Relaxed structures from a DFT study of CH3NCH2 adsorbed on Mo(111)

They can include metastable forms and reference structures, such as a clean host or a free molecule. Learned potentials proposed many of the starting structures, and made any amorphous part.

A slab (C2H5Mo84N), relaxed in rev-vdW-DF2 with the first 42 atoms held:
92
Lattice="11.7814 0 0 -5.8907 10.203 0 0 0 27.5" pbc="T T F"
Mo 9.257 0.486 6
Mo 1.683 1.943 6
Mo 5.891 3.401 6
Mo -1.683 4.859 6
Mo 2.525 6.316 6
Mo 6.732 7.774 6
Mo -0.841 9.231 6
Mo 6.732 0.972 6.909
Mo -0.841 2.429 6.909
Mo 3.366 3.887 6.909
Mo 7.574 5.344 6.909
Mo 0 6.802 6.909
Mo 4.208 8.26 6.909
Mo -3.366 9.717 6.909
Mo 0 0 7.818
Mo 4.208 1.458 7.818
Mo 8.415 2.915 7.818
Mo 0.842 4.373 7.818
Mo 5.049 5.83 7.818
Mo -2.525 7.288 7.818
Mo 1.683 8.745 7.818
Mo 9.257 0.486 8.727
Mo 1.683 1.943 8.727
Mo 5.891 3.401 8.727
Mo -1.683 4.859 8.727
Mo 2.525 6.316 8.727
Mo 6.732 7.774 8.727
Mo -0.841 9.231 8.727
Mo 6.732 0.972 9.636
Mo -0.841 2.429 9.636
Mo 3.366 3.887 9.636
Mo 7.574 5.344 9.636
Mo 0 6.802 9.636
Mo 4.208 8.26 9.636
Mo -3.366 9.717 9.636
Mo 0 0 10.545
Mo 4.208 1.458 10.545
Mo 8.415 2.915 10.545
Mo 0.842 4.373 10.545
Mo 5.049 5.83 10.545
Mo -2.525 7.288 10.545
Mo 1.683 8.745 10.545
Mo 9.253 0.488 11.465
Mo 1.686 1.945 11.465
Mo 5.891 3.399 11.468
Mo -1.679 4.86 11.464
Mo 2.523 6.319 11.465
Mo 6.728 7.773 11.465
Mo -0.843 9.235 11.465
Mo 6.724 0.977 12.38
Mo -0.845 2.425 12.392
Mo 3.367 3.877 12.395
Mo 7.57 5.335 12.401
Mo 0.008 6.803 12.395
Mo 4.196 8.255 12.396
Mo -3.368 9.713 12.394
Mo 4.23 1.455 13.315
Mo 8.404 2.907 13.293
Mo 0.839 4.374 13.288
Mo 5.046 5.834 13.296
Mo -2.531 7.277 13.292
Mo 1.666 8.77 13.306
Mo 5.889 10.197 13.291
Mo 9.241 0.473 14.239
Mo -0.852 9.228 14.232
Mo 1.68 1.942 14.276
Mo 5.884 3.397 14.278
Mo -1.686 4.865 14.26
Mo 2.52 6.31 14.275
Mo 6.72 7.776 14.28
Mo -0.863 2.422 15.008
Mo 3.362 3.885 15.026
Mo 7.569 5.32 15.027
Mo 0.011 6.819 15.025
Mo 4.17 8.262 15.033
Mo -3.366 9.7 15.018
Mo 6.742 0.973 15.156
Mo 0 0.001 15.734
Mo 0.829 4.372 15.737
Mo 5.033 5.832 15.743
Mo -2.545 7.263 15.738
Mo 4.077 1.479 15.773
Mo 8.414 2.877 15.784
Mo 1.698 8.716 15.834
N 6.893 0.104 17.122
C 7.599 1.352 17.329
H 8.665 1.203 17.612
H -0.67 9.195 17.763
H 5.121 0.745 18.136
H 7.079 2.002 18.056
C -0.082 10.069 18.076
H 0.32 9.903 19.091

A slab (C2H5Mo84N), relaxed in rev-vdW-DF2 with the first 42 atoms held:
92
Lattice="11.7814 0 0 -5.8907 10.203 0 0 0 27.5" pbc="T T F"
Mo 9.257 0.486 6
Mo 1.683 1.943 6
Mo 5.891 3.401 6
Mo -1.683 4.859 6
Mo 2.525 6.316 6
Mo 6.732 7.774 6
Mo -0.841 9.231 6
Mo 6.732 0.972 6.909
Mo -0.841 2.429 6.909
Mo 3.366 3.887 6.909
Mo 7.574 5.344 6.909
Mo 0 6.802 6.909
Mo 4.208 8.26 6.909
Mo -3.366 9.717 6.909
Mo 0 0 7.818
Mo 4.208 1.458 7.818
Mo 8.415 2.915 7.818
Mo 0.842 4.373 7.818
Mo 5.049 5.83 7.818
Mo -2.525 7.288 7.818
Mo 1.683 8.745 7.818
Mo 9.257 0.486 8.727
Mo 1.683 1.943 8.727
Mo 5.891 3.401 8.727
Mo -1.683 4.859 8.727
Mo 2.525 6.316 8.727
Mo 6.732 7.774 8.727
Mo -0.841 9.231 8.727
Mo 6.732 0.972 9.636
Mo -0.841 2.429 9.636
Mo 3.366 3.887 9.636
Mo 7.574 5.344 9.636
Mo 0 6.802 9.636
Mo 4.208 8.26 9.636
Mo -3.366 9.717 9.636
Mo 0 0 10.545
Mo 4.208 1.458 10.545
Mo 8.415 2.915 10.545
Mo 0.842 4.373 10.545
Mo 5.049 5.83 10.545
Mo -2.525 7.288 10.545
Mo 1.683 8.745 10.545
Mo 9.257 0.486 11.467
Mo 1.678 1.938 11.465
Mo 5.893 3.401 11.464
Mo -1.686 4.862 11.466
Mo 2.526 6.313 11.465
Mo 6.733 7.773 11.469
Mo -0.842 9.23 11.464
Mo 6.728 0.969 12.395
Mo -0.841 2.422 12.393
Mo 3.367 3.873 12.395
Mo 7.574 5.346 12.395
Mo -0.003 6.797 12.392
Mo 4.211 8.254 12.401
Mo -3.374 9.707 12.363
Mo 4.191 1.435 13.282
Mo 8.414 2.913 13.285
Mo 0.837 4.375 13.289
Mo 5.042 5.819 13.295
Mo -2.541 7.317 13.303
Mo 1.683 8.744 13.29
Mo -5.881 10.191 13.31
Mo 1.697 1.926 14.236
Mo -0.861 9.244 14.245
Mo 9.256 0.484 14.283
Mo 5.89 3.38 14.266
Mo -1.694 4.864 14.28
Mo 2.523 6.302 14.278
Mo 6.734 7.782 14.296
Mo 6.725 0.964 15.022
Mo -0.831 2.429 15.016
Mo 3.36 3.87 15.035
Mo 7.571 5.338 15.016
Mo -0.004 6.814 15.015
Mo 4.204 8.243 15.025
Mo -3.381 9.75 15.125
Mo 8.411 2.92 15.738
Mo 0.803 4.383 15.735
Mo 5.053 5.814 15.743
Mo 1.687 8.738 15.736
Mo 11.693 0.007 15.769
Mo -2.503 7.2 15.766
Mo 4.216 1.519 15.867
N 3.045 0.146 17.119
H 1.876 1.907 17.496
H -1.682 8.606 17.489
C 2.868 1.458 17.623
C -2.242 9.391 18.047
H 3.34 1.649 18.598
H -3.016 8.925 18.681
H -1.494 9.875 18.701
